Relaxed structures from a DFT study of interstitial H near the interface of ZrO2/SiO2 on Si(001)

They can include metastable forms and reference structures, such as a clean host or a free molecule. Learned potentials proposed many of the starting structures, and made any amorphous part.

A periodic cell (H5O130Si122Zr33, charge -1), relaxed in r2SCAN:
290
Lattice="10.8885 0 0 0 10.8885 0 1.0815 -0.3679 38.1182" pbc="T T T"
O 2.901 2.73 0.139
O 8.369 8.108 0.206
Si 4.072 3.866 0.297
Si 9.496 9.281 0.293
Si 1.635 1.741 0.435
Si 2.044 7.056 0.4
Si 4.153 9.381 0.431
Si 7.24 6.98 0.526
Si 7.554 1.808 0.586
Si 9.235 3.584 0.623
Si 2.88 0.054 1.621
Si 0.293 8.166 1.563
Si 8.529 0.033 1.74
Si 5.724 2.797 1.668
Si 3.078 5.471 1.739
Si 8.362 5.392 1.813
Si 5.684 8.207 1.774
Si 0.157 2.775 1.878
Si 4.332 1.379 2.986
Si 9.843 6.801 3.014
Si 1.593 9.538 3.021
Si 1.623 4.162 3.099
Si 7.091 9.58 3.077
Si 9.844 1.3 3.218
Si 6.988 4.108 3.18
Si 4.4 6.805 3.153
Si 5.692 0.038 4.41
Si 3.001 2.738 4.395
Si 2.977 8.195 4.413
Si 8.471 8.173 4.393
Si 0.326 -0.044 4.517
Si 8.415 2.714 4.469
Si 0.278 5.504 4.461
Si 5.713 5.473 4.559
Si 1.684 1.374 5.813
Si 7.051 1.367 5.813
Si 4.329 4.076 5.824
Si 9.807 4.102 5.802
Si 7.132 6.84 5.832
Si 1.635 6.851 5.812
Si 4.357 9.547 5.792
Si 9.809 9.501 5.82
Si 8.442 0.002 7.14
Si 3.031 0.022 7.193
Si 0.301 2.74 7.153
Si 5.721 2.739 7.178
Si 2.983 5.463 7.15
Si 8.474 5.461 7.199
Si 0.28 8.17 7.201
Si 5.74 8.194 7.166
Si 9.812 1.37 8.489
Si 1.651 4.112 8.533
Si 7.097 4.085 8.543
Si 4.377 6.785 8.499
Si 1.653 9.536 8.539
Si 7.121 9.542 8.534
Si 4.399 1.384 8.56
Si 9.831 6.812 8.583
Si 5.796 0.032 9.891
Si 11.141 0.005 9.863
Si 8.482 2.723 9.889
Si 3.049 2.787 9.893
Si 0.302 5.44 9.929
Si 5.737 5.451 9.895
Si 3.028 8.139 9.861
Si 8.458 8.186 9.931
Si 1.633 1.407 11.139
Si 4.446 9.495 11.158
Si 7.158 1.37 11.297
Si 4.422 4.11 11.329
Si 9.791 4.105 11.28
Si 1.661 6.819 11.272
Si 7.089 6.795 11.267
Si 9.817 9.553 11.309
Si 3.043 0.006 12.351
Si 11.19 2.715 12.565
Si 11.137 8.124 12.633
Si 5.779 8.194 12.629
Si 8.443 -0.016 12.735
Si 5.841 2.735 12.682
Si 3.053 5.514 12.668
Si 8.479 5.508 12.662
Si 1.753 9.554 13.736
Si 4.494 1.141 13.777
Si 1.756 4 13.889
Si 9.892 1.349 14.008
Si 9.988 6.655 14.049
Si 7.172 4.119 14.109
Si 4.364 6.933 14.055
Si 7.143 9.444 14.159
Si 2.955 2.312 14.973
Si 0.692 0.165 15.145
Si 3.361 8.759 15.246
Si 5.227 10.331 15.236
Si 8.901 2.994 15.342
Si 5.974 5.798 15.317
Si 8.42 7.811 15.399
O 1.789 1.306 15.568
Si 0.667 4.757 15.789
O 7.202 6.771 15.758
O 10.057 4.034 15.88
H 0.793 6.168 16.176
O 3.682 2.858 16.34
O 11.272 10.245 16.549
H 5.448 0.004 16.601
O 8.304 2.243 16.685
O 5.195 5.55 16.741
O 2.56 8.65 16.721
O 8.947 8.221 16.932
O 1.52 4.079 17.071
Si 1.321 9.345 17.533
Si 2.797 3.295 17.63
O 6.109 3.309 17.646
Si 7.542 2.703 18.027
Si 5.265 4.619 18.041
O 9.815 5.962 17.973
H 10.703 3.467 18.183
Si 9.756 7.572 18.178
O 11.245 8.227 18.223
O 2.465 2.01 18.539
O 3.767 4.252 18.523
Si 9.877 4.516 18.716
O 1.958 10.286 18.7
O 8.391 3.841 18.81
O 7.237 1.462 18.993
O 6.022 5.348 19.281
Si 1.972 0.816 19.483
O 9.004 7.811 19.64
O 11.339 1.218 19.907
O 6.533 10.082 20.054
O 10.431 4.829 20.208
Si 7.398 0.559 20.301
O 8.997 0.294 20.492
O 2.864 0.684 20.836
Si 6.248 5.177 20.861
Si 10.294 1.03 21.093
Si 9.145 8.026 21.24
Zr 5.84 8.811 21.369
O 5.144 4.141 21.471
O 7.668 4.708 21.468
O 6.115 6.682 21.475
O 10.263 9.045 21.637
O 6.951 1.245 21.69
O 3.148 5.787 21.747
O 9.942 2.428 21.91
Zr 9.656 4.478 21.917
O 3.968 8.286 21.973
O 7.746 8.53 22.02
O 9.329 6.651 22.144
O 2.725 3.18 22.23
Si 3.777 4.389 22.261
O 1.396 7.669 22.274
O 10.977 0.325 22.395
Si 2.881 7.199 22.472
O 5.216 10.346 22.637
Zr 3.069 1.049 22.766
O 11.229 4.83 23.211
Zr 11.461 9.259 23.207
Zr 7.485 6.579 23.269
O 2.467 9.999 23.355
Zr 6.481 0.879 23.594
O 4.788 1.985 23.672
O 1.543 1.811 23.839
O 3.77 4.612 23.919
O 6.368 5.014 23.945
Zr 10.354 1.555 24.035
O 8.786 4.866 24.02
O 5.783 7.624 24.043
O 8.33 2.005 24.07
O 3.224 7.218 24.138
Zr 1.774 3.832 24.25
Zr 4.328 9.221 24.211
Zr 10.326 6.063 24.795
O 8.571 7.423 24.814
O 11.347 7.877 24.799
O 10.553 10.627 24.837
O 6.17 10.15 24.944
Zr 7.441 3.631 25.133
Zr 4.951 5.972 25.085
O 3.659 0.307 25.197
O 10.909 3.09 25.346
O 6.503 1.689 25.627
O 1.277 5.494 25.558
Zr 4.457 2.219 25.826
O 2.633 3.045 26.008
O 5.511 4.027 26.07
Zr 2.044 7.318 26.132
O 3.649 8.748 26.138
O 6.588 6.307 26.456
O 3.664 6.022 26.633
O 8.519 9.776 26.593
O 9.686 6.029 26.684
Zr 6.723 -0.212 26.838
Zr 8.207 7.599 26.836
Zr 10.438 10.412 26.916
O 1.405 0.792 27.005
O 7.925 3.765 27.04
O 1.224 9.142 27.012
Zr 2.972 10.467 27.032
O 9.857 1.466 27.157
Zr 0.867 2.742 27.255
O 4.653 0.901 27.476
O 6.4 8.857 27.687
Zr 6.421 4.92 28.021
O 9.912 7.99 28.106
O 1.784 6.86 28.194
O 7.211 1.139 28.307
O 10.324 3.952 28.32
Zr 8.83 2.502 28.548
O 2.182 3.775 28.457
O 4.833 3.675 28.617
Zr 3.284 5.487 28.641
O 7.952 6.208 28.671
Zr 9.891 5.91 28.867
O 5.136 6.408 28.996
O 2.759 9.658 29.014
O 10.552 10.36 29.034
Zr 11.663 8.541 29.132
Zr 5.548 1.871 29.362
O 11.705 1.9 29.531
Zr 5.732 8.342 29.548
O 7.239 3.476 29.565
O 5.356 10.512 29.839
O 3.655 1.505 30.038
O 10.962 6.998 30.275
Zr 2.287 2.978 30.369
O 9.178 1.867 30.457
O 2.803 5.128 30.537
O 7.349 8.231 30.561
Zr 3.532 10.357 30.693
Zr 10.831 0.506 30.771
O 9.505 4.657 30.925
O 4.391 8.489 31.09
O 0.92 9.398 31.052
O 5.8 2.497 31.425
Zr 7.871 3.26 31.584
O 1.896 0.901 31.801
O 1.008 3.692 31.872
Si 7.66 8.437 32.134
O 3.483 3.407 32.241
Si 10.533 4.52 32.154
O 7.032 4.967 32.264
Zr 11.126 7.918 32.34
O 9.127 7.898 32.414
O 9.824 0.085 32.478
O 2.379 7.233 32.453
O 7.392 9.983 32.51
Si 4.795 2.609 32.704
Zr 2.48 5.198 32.666
O 7.772 1.729 32.84
O 11.183 5.848 32.794
O 3.138 9.86 32.897
O 6.472 7.612 32.964
Si 8.354 0.26 33.129
O 4.213 1.134 33.082
Si 2.697 0.505 33.183
O 4.705 5.957 33.187
Zr 4.038 7.987 33.182
O 9.732 3.621 33.28
Si 6.352 5.961 33.308
O 5.421 3.316 34.035
O 11.177 8.741 34.147
O 1.892 0.804 34.516
O 2.381 5.226 34.629
O 7.179 5.853 34.71
O 8.226 0.077 34.75
Si 9.966 3.459 34.935
O 3.37 7.636 35.033
O 11.492 2.903 35.276
O 9.236 7.49 35.443
O 8.773 2.523 35.458
O 3.47 2.566 35.519
O 9.625 4.932 35.496
Si 1.942 1.976 35.648
Si 5.101 2.813 35.572
Si 10.73 8.161 35.582
O 6.184 1.583 35.728
Si 8.473 6.078 35.684
Si 2.403 6.469 35.665
Si 7.798 1.257 35.772
O 11.787 6.996 35.954
O 5.445 3.829 36.801
O 10.804 9.254 36.807
O 1.879 1.281 37.11
O 2.859 5.898 37.114
O 7.861 6.016 37.185
O 8.167 0.792 37.262
H 5.887 9.575 37.334
H 10.801 3.639 37.412
O 4.162 7.869 38.062

A periodic cell (H5O130Si122Zr33, charge +1), relaxed in r2SCAN:
290
Lattice="10.8885 0 0 0 10.8885 0 1.0815 -0.3679 38.1182" pbc="T T T"
O 2.852 2.742 0.144
O 8.313 8.124 0.208
Si 4.033 3.864 0.298
Si 9.456 9.28 0.294
Si 1.592 1.743 0.427
Si 1.997 7.053 0.407
Si 4.093 9.391 0.432
Si 7.197 6.981 0.513
Si 7.511 1.809 0.587
Si 9.179 3.588 0.62
Si 2.82 0.06 1.627
Si 0.235 8.156 1.568
Si 8.476 0.031 1.739
Si 5.67 2.788 1.667
Si 3.028 5.468 1.741
Si 8.303 5.394 1.813
Si 5.626 8.204 1.758
Si 0.099 2.773 1.865
Si 4.263 1.387 2.991
Si 9.775 6.804 3.019
Si 1.523 9.544 3.019
Si 1.554 4.166 3.088
Si 4.337 6.815 3.149
Si 7.023 9.583 3.066
Si 9.779 1.308 3.213
Si 6.919 4.113 3.175
Si 5.618 0.038 4.403
Si 2.92 2.747 4.394
Si 2.904 8.2 4.407
Si 8.393 8.177 4.389
Si 0.248 -0.04 4.514
Si 8.341 2.718 4.459
Si 0.206 5.499 4.46
Si 5.638 5.476 4.553
Si 1.597 1.384 5.81
Si 6.97 1.375 5.802
Si 4.24 4.092 5.821
Si 9.722 4.104 5.797
Si 7.047 6.847 5.827
Si 1.556 6.858 5.803
Si 9.723 9.51 5.816
Si 4.274 9.555 5.786
Si 8.348 0.008 7.135
Si 2.939 0.03 7.184
Si 5.625 2.742 7.161
Si 11.09 2.74 7.153
Si 2.897 5.482 7.154
Si 8.38 5.462 7.188
Si 5.649 8.202 7.16
Si 11.08 8.172 7.186
Si 4.3 1.394 8.549
Si 9.703 1.372 8.497
Si 1.546 4.128 8.515
Si 6.984 4.096 8.524
Si 4.279 6.82 8.513
Si 1.556 9.541 8.526
Si 7.012 9.559 8.529
Si 9.728 6.823 8.563
Si 5.676 0.036 9.895
Si 11.04 -0.007 9.856
Si 8.333 2.717 9.874
Si 2.938 2.799 9.864
Si 5.629 5.461 9.889
Si 11.083 5.459 9.91
Si 2.936 8.187 9.882
Si 8.349 8.191 9.909
Si 1.544 1.395 11.102
Si 9.666 4.099 11.218
Si 1.568 6.833 11.25
Si 4.335 9.544 11.225
Si 7.011 1.37 11.311
Si 4.293 4.125 11.303
Si 6.963 6.833 11.255
Si 9.69 9.551 11.298
Si 2.942 0.087 12.427
Si 11.047 2.68 12.461
Si 8.315 5.471 12.597
Si 11.094 8.187 12.612
Si 8.312 -0.024 12.727
Si 5.656 2.743 12.674
Si 2.942 5.534 12.652
Si 5.656 8.2 12.676
Si 1.509 4.054 13.763
Si 1.642 9.625 13.795
Si 4.266 1.314 13.939
Si 9.761 1.357 13.95
Si 9.711 6.821 13.952
Si 6.979 4.137 14.05
Si 4.216 6.951 14.104
Si 6.991 9.498 14.198
Si 2.616 2.505 15.079
Si 10.897 5.189 15.111
Si 0.523 0.218 15.19
Si 8.686 2.985 15.213
Si 5.823 5.784 15.336
Si 3.259 8.83 15.288
Si 5.088 10.431 15.278
Si 8.227 7.843 15.487
O 1.558 1.396 15.675
O 9.794 4.103 15.738
O 7.04 6.771 15.798
H 0.765 5.83 16.213
O 3.115 3.296 16.423
O 8.114 2.186 16.531
O 11.118 10.285 16.596
H 5.35 -0.004 16.677
O 5.103 5.43 16.761
O 2.486 8.797 16.788
O 8.903 8.047 16.989
Si 1.202 9.42 17.573
Si 2.614 3.412 17.942
Si 7.822 2.713 18.027
O 6.447 3.56 17.96
O 1.061 3.939 18.036
Si 5.305 4.684 18.162
O 10.054 5.912 18.172
Si 9.77 7.511 18.25
O 11.203 8.259 18.258
O 9.21 3.447 18.49
O 2.681 1.947 18.641
O 3.805 4.253 18.665
Si 10.5 4.438 18.654
O 1.729 10.364 18.808
O 7.435 1.516 19.024
O 5.932 5.604 19.341
Si 2.149 0.796 19.591
O 8.981 7.793 19.669
O 6.715 10.072 20.018
O 0.638 1.575 20.115
H 0.685 2.565 20.123
O 10.822 4.403 20.246
Si 7.583 0.539 20.283
O 9.224 0.304 20.373
Si 6.403 5.21 20.843
O 2.96 0.55 20.928
O 7.866 4.568 21.081
Si 10.324 1.062 21.236
Si 9.204 8.026 21.261
Zr 5.996 8.814 21.363
O 5.332 4.153 21.49
O 6.397 6.672 21.565
O 10.397 8.974 21.606
O 7.209 1.14 21.727
O 3.285 5.734 21.734
Zr 9.738 4.497 21.893
O 4.144 8.22 21.947
O 9.97 2.423 22.039
O 9.356 6.605 22.085
O 7.879 8.607 22.103
O 2.897 3.115 22.197
O 1.552 7.641 22.231
Si 3.935 4.342 22.254
O 11.047 0.281 22.42
Si 3.03 7.155 22.451
O 5.348 10.317 22.633
Zr 3.204 1.013 22.896
O 11.336 4.817 23.197
Zr 0.695 9.188 23.204
Zr 7.609 6.645 23.406
O 2.578 9.936 23.359
Zr 6.618 0.837 23.631
O 4.943 1.969 23.674
O 1.624 1.804 23.826
O 3.889 4.568 23.909
O 6.499 5.017 23.912
O 8.89 4.857 23.986
O 8.438 1.963 24.133
O 3.362 7.18 24.118
O 5.908 7.622 24.116
Zr 10.452 1.523 24.159
Zr 1.884 3.828 24.241
Zr 4.447 9.186 24.212
O 11.486 7.803 24.771
O 10.672 10.562 24.85
Zr 10.447 5.994 24.855
O 8.762 7.442 24.867
O 6.255 10.133 24.963
O 3.733 0.325 25.135
Zr 7.536 3.61 25.142
Zr 5.054 5.926 25.084
O 11.01 3.116 25.356
O 1.417 5.456 25.568
O 6.604 1.661 25.657
Zr 4.568 2.202 25.859
O 2.736 3.015 25.993
O 5.616 4.009 26.033
Zr 2.166 7.297 26.141
O 3.743 8.752 26.122
O 6.732 6.255 26.429
O 3.791 6.016 26.635
O 8.6 9.755 26.613
O 9.805 5.981 26.724
Zr 6.8 -0.249 26.877
Zr 8.313 7.583 26.895
Zr 10.518 10.377 26.939
O 1.484 0.774 26.974
O 8.028 3.738 27.036
O 1.31 9.109 27.001
Zr 3.041 10.451 27.025
O 9.937 1.446 27.101
Zr 0.97 2.726 27.278
O 4.734 0.843 27.459
O 6.496 8.802 27.693
Zr 6.528 4.897 28.027
O 10.003 7.968 28.121
O 1.909 6.85 28.194
O 7.299 1.104 28.323
O 10.418 3.915 28.335
Zr 8.924 2.458 28.548
O 2.289 3.746 28.455
O 4.939 3.625 28.558
Zr 3.387 5.458 28.653
O 8.046 6.191 28.682
Zr 9.982 5.864 28.91
O 5.242 6.364 28.997
O 2.832 9.667 28.997
O 10.636 10.342 29.031
Zr 0.871 8.515 29.141
Zr 5.634 1.85 29.38
O 0.898 1.872 29.502
O 7.334 3.452 29.554
Zr 5.798 8.315 29.562
O 5.434 10.491 29.832
O 3.736 1.497 30.029
O 11.07 6.967 30.274
Zr 2.351 2.954 30.38
O 9.27 1.855 30.455
O 2.887 5.101 30.531
O 7.418 8.208 30.557
Zr 3.608 10.347 30.691
Zr 10.908 0.487 30.78
O 9.574 4.663 30.91
O 0.993 9.382 31.05
O 4.439 8.47 31.075
O 5.861 2.502 31.419
Zr 7.943 3.252 31.589
O 1.965 0.897 31.783
O 1.061 3.684 31.862
Si 7.723 8.409 32.134
O 3.532 3.386 32.24
Si 10.592 4.519 32.151
O 7.078 4.951 32.245
O 9.19 7.862 32.401
Zr 11.189 7.911 32.357
O 9.885 0.063 32.47
O 2.434 7.222 32.454
O 7.458 9.955 32.504
Si 4.852 2.601 32.702
Zr 2.542 5.187 32.674
O 7.829 1.704 32.813
O 11.242 5.84 32.8
O 3.195 9.851 32.885
O 6.522 7.591 32.95
Si 8.412 0.238 33.123
O 4.278 1.118 33.066
Si 2.757 0.497 33.175
O 4.745 5.943 33.17
Zr 4.088 7.976 33.195
O 9.762 3.62 33.258
Si 6.393 5.94 33.292
O 5.458 3.317 34.034
O 11.202 8.746 34.15
O 1.928 0.797 34.491
O 2.421 5.214 34.629
O 8.264 0.07 34.742
O 7.207 5.828 34.696
Si 9.988 3.452 34.923
O 3.408 7.616 35.032
O 11.513 2.895 35.253
O 8.789 2.518 35.434
O 9.254 7.479 35.433
O 3.491 2.55 35.504
O 9.651 4.925 35.483
Si 1.96 1.967 35.63
Si 5.119 2.804 35.568
Si 10.744 8.157 35.581
O 6.203 1.574 35.71
Si 8.494 6.066 35.675
Si 2.425 6.459 35.665
Si 7.816 1.251 35.756
O 11.81 6.994 35.935
O 5.441 3.812 36.808
O 10.799 9.241 36.813
O 1.867 1.274 37.089
O 2.851 5.884 37.12
O 7.862 6.002 37.167
O 8.166 0.793 37.252
H 5.821 9.592 37.336
H 10.741 3.637 37.405
O 4.091 7.887 38.072

A periodic cell (H5O130Si122Zr33, charge +1), relaxed in r2SCAN:
290
Lattice="10.8885 0 0 0 10.8885 0 1.0815 -0.3679 38.1182" pbc="T T T"
O 2.851 2.728 0.169
O 8.311 8.111 0.232
Si 4.032 3.851 0.301
Si 9.454 9.266 0.295
Si 1.588 1.73 0.43
Si 1.995 7.037 0.402
Si 4.093 9.378 0.433
Si 7.194 6.966 0.517
Si 7.508 1.794 0.585
Si 9.178 3.574 0.622
Si 2.818 0.045 1.627
Si 0.235 8.139 1.566
Si 8.475 0.017 1.739
Si 5.669 2.774 1.668
Si 3.025 5.454 1.742
Si 8.301 5.377 1.816
Si 5.623 8.189 1.761
Si 0.095 2.756 1.87
Si 4.263 1.37 2.989
Si 9.775 6.786 3.017
Si 1.522 9.525 3.016
Si 1.553 4.15 3.087
Si 4.334 6.798 3.148
Si 7.023 9.567 3.065
Si 9.776 1.29 3.214
Si 6.918 4.095 3.176
Si 5.616 0.019 4.4
Si 2.918 2.729 4.391
Si 2.902 8.182 4.403
Si 8.392 8.158 4.385
Si 8.337 2.698 4.458
Si 0.204 5.48 4.458
Si 0.247 10.828 4.511
Si 5.635 5.458 4.551
Si 1.595 1.364 5.805
Si 6.968 1.354 5.8
Si 4.239 4.073 5.818
Si 9.72 4.082 5.791
Si 1.556 6.838 5.799
Si 7.046 6.828 5.822
Si 4.272 9.535 5.781
Si 9.723 9.49 5.812
Si 8.346 -0.015 7.131
Si 11.087 2.718 7.147
Si 2.936 0.008 7.177
Si 5.621 2.72 7.155
Si 8.378 5.439 7.18
Si 2.897 5.463 7.151
Si 5.648 8.18 7.154
Si 11.08 8.15 7.18
Si 9.701 1.349 8.492
Si 4.298 1.369 8.541
Si 1.544 4.106 8.506
Si 6.981 4.073 8.516
Si 4.279 6.801 8.511
Si 1.556 9.519 8.518
Si 7.011 9.535 8.522
Si 9.729 6.797 8.552
Si 11.038 -0.033 9.848
Si 5.674 0.011 9.885
Si 8.327 2.693 9.867
Si 2.931 2.773 9.85
Si 5.629 5.435 9.882
Si 11.085 5.437 9.902
Si 2.938 8.172 9.878
Si 8.349 8.159 9.894
Si 1.546 1.364 11.094
Si 9.666 4.075 11.205
Si 1.571 6.813 11.24
Si 6.967 6.806 11.247
Si 4.338 9.527 11.225
Si 7.006 1.344 11.303
Si 4.287 4.094 11.286
Si 9.688 9.517 11.281
Si 2.949 0.076 12.431
Si 11.038 2.647 12.443
Si 8.323 5.443 12.591
Si 2.951 5.513 12.632
Si 11.102 8.171 12.602
Si 8.299 -0.072 12.705
Si 5.634 2.704 12.663
Si 5.663 8.171 12.663
Si 1.528 4.008 13.726
Si 1.653 9.606 13.786
Si 9.779 1.276 13.92
Si 9.698 6.824 13.948
Si 4.257 1.297 13.97
Si 6.944 4.123 14.025
Si 4.237 6.915 14.086
Si 6.984 9.467 14.196
Si 10.965 5.221 15.036
Si 2.619 2.513 15.12
Si 8.575 2.84 15.115
Si 0.55 0.184 15.211
Si 3.26 8.768 15.264
Si 5.079 10.391 15.285
Si 5.831 5.772 15.36
Si 8.233 7.844 15.514
O 1.53 1.414 15.659
O 9.78 4.047 15.707
O 7.074 6.733 15.807
H 0.778 5.745 16.221
O 3.056 3.341 16.448
O 8.155 2.169 16.539
O 11.189 10.258 16.611
H 5.354 -0.061 16.684
H 9.701 3.997 16.698
O 2.466 8.642 16.724
O 5.104 5.423 16.772
O 8.917 8.09 16.992
Si 1.288 9.385 17.587
O 6.533 3.608 17.911
Si 7.894 2.756 18.039
Si 2.629 3.396 18.01
O 1.125 4.051 18.136
O 10.102 5.965 18.071
Si 5.344 4.681 18.181
O 9.326 3.568 18.299
Si 9.79 7.552 18.266
O 11.219 8.298 18.299
O 2.667 1.915 18.613
O 3.875 4.197 18.688
O 1.998 10.287 18.716
Si 10.589 4.569 18.756
O 7.571 1.604 19.077
O 5.961 5.608 19.346
Si 2.082 0.77 19.581
O 8.989 7.778 19.675
O 0.577 1.265 19.958
O 6.661 10.163 20.028
Si 7.568 0.597 20.346
O 10.739 4.717 20.319
O 9.148 0.247 20.532
O 2.968 0.58 20.907
Si 6.407 5.222 20.867
Si 10.416 1.022 21.146
O 7.853 4.54 21.072
Si 9.199 8.024 21.28
Zr 5.984 8.856 21.362
O 5.322 4.173 21.497
O 6.402 6.686 21.573
O 10.405 8.957 21.613
O 7.099 1.265 21.726
O 3.286 5.759 21.742
O 4.15 8.237 21.941
O 10.042 2.41 21.957
Zr 9.7 4.456 21.953
O 9.315 6.61 22.117
O 7.869 8.638 22.089
O 2.892 3.144 22.212
O 1.559 7.663 22.242
Si 3.929 4.367 22.267
O 11.079 0.28 22.424
Si 3.037 7.179 22.461
O 5.358 10.332 22.648
Zr 3.19 1.031 22.842
O 11.32 4.826 23.223
Zr 0.702 9.213 23.205
Zr 7.595 6.68 23.43
O 2.594 9.954 23.367
Zr 6.609 0.877 23.634
O 4.918 1.978 23.694
O 1.637 1.812 23.831
O 3.885 4.594 23.921
O 6.493 5.039 23.924
O 8.879 4.884 24.007
Zr 10.458 1.529 24.082
O 8.44 2.014 24.099
O 3.364 7.204 24.128
O 5.9 7.647 24.14
Zr 1.879 3.834 24.242
Zr 4.444 9.219 24.24
O 11.489 7.829 24.784
Zr 10.449 6.024 24.854
O 8.76 7.474 24.884
O 10.66 10.594 24.852
O 6.262 10.159 24.974
Zr 5.046 5.945 25.097
O 3.74 0.317 25.18
Zr 7.534 3.633 25.159
O 11.008 3.099 25.347
O 1.408 5.469 25.58
O 6.612 1.687 25.657
Zr 4.559 2.212 25.858
O 2.733 3.031 26
O 5.611 4.024 26.049
O 3.744 8.755 26.148
Zr 2.16 7.31 26.151
O 6.731 6.269 26.442
O 3.782 6.024 26.648
O 8.609 9.772 26.635
O 9.798 5.995 26.726
Zr 6.809 -0.231 26.882
Zr 8.314 7.599 26.906
Zr 10.528 10.409 26.935
O 1.491 0.789 27.002
O 1.308 9.125 27.017
Zr 3.049 10.462 27.045
O 9.943 1.466 27.144
O 8.022 3.751 27.058
Zr 0.955 2.74 27.262
O 4.742 0.869 27.479
O 6.498 8.821 27.703
Zr 6.521 4.911 28.037
O 9.999 7.965 28.142
O 1.894 6.853 28.204
O 7.298 1.122 28.334
O 10.417 3.931 28.344
O 2.276 3.748 28.462
Zr 8.923 2.479 28.569
O 4.928 3.644 28.579
Zr 3.376 5.46 28.656
O 8.041 6.196 28.696
Zr 9.979 5.877 28.912
O 5.229 6.379 29.007
O 2.831 9.663 29.019
O 10.633 10.345 29.041
Zr 0.864 8.524 29.149
Zr 5.627 1.863 29.377
O 0.879 1.881 29.53
O 7.319 3.46 29.573
Zr 5.794 8.324 29.564
O 5.431 10.495 29.843
O 3.73 1.5 30.04
O 11.063 6.974 30.293
Zr 2.342 2.955 30.382
O 9.251 1.857 30.478
O 2.876 5.106 30.541
O 7.409 8.207 30.569
Zr 3.61 10.352 30.703
Zr 10.897 0.487 30.786
O 9.564 4.658 30.927
O 4.444 8.475 31.096
O 0.981 9.385 31.065
O 5.856 2.496 31.433
Zr 7.932 3.248 31.598
O 1.959 0.895 31.797
O 1.057 3.686 31.876
Si 7.713 8.412 32.144
O 3.525 3.387 32.249
Si 10.585 4.516 32.162
O 7.074 4.951 32.261
O 9.178 7.868 32.421
Zr 11.177 7.907 32.353
O 9.877 0.063 32.486
O 2.426 7.223 32.462
O 7.445 9.959 32.513
Si 4.843 2.6 32.708
Zr 2.532 5.187 32.67
O 7.819 1.709 32.843
O 11.232 5.838 32.814
O 3.191 9.85 32.903
O 6.516 7.593 32.967
Si 8.403 0.239 33.13
O 4.268 1.121 33.089
Si 2.749 0.495 33.185
O 4.739 5.942 33.181
Zr 4.082 7.976 33.194
O 9.762 3.614 33.276
Si 6.386 5.942 33.301
O 5.449 3.315 34.046
O 11.204 8.735 34.161
O 1.921 0.793 34.504
O 2.412 5.205 34.634
O 7.199 5.826 34.709
O 8.258 0.06 34.753
Si 9.984 3.446 34.932
O 3.404 7.612 35.045
O 11.508 2.891 35.278
O 3.486 2.545 35.53
O 8.791 2.511 35.459
O 9.644 4.916 35.502
O 9.252 7.471 35.454
Si 1.954 1.962 35.637
Si 5.114 2.797 35.572
Si 10.745 8.145 35.584
O 6.199 1.571 35.726
Si 8.488 6.058 35.679
Si 2.422 6.451 35.663
Si 7.812 1.244 35.759
O 11.81 6.987 35.961
O 5.436 3.803 36.82
O 10.793 9.231 36.822
O 1.861 1.265 37.101
O 2.852 5.868 37.121
O 7.856 5.992 37.177
O 8.156 0.777 37.26
H 5.824 9.579 37.34
H 10.751 3.632 37.416
O 4.092 7.873 38.083
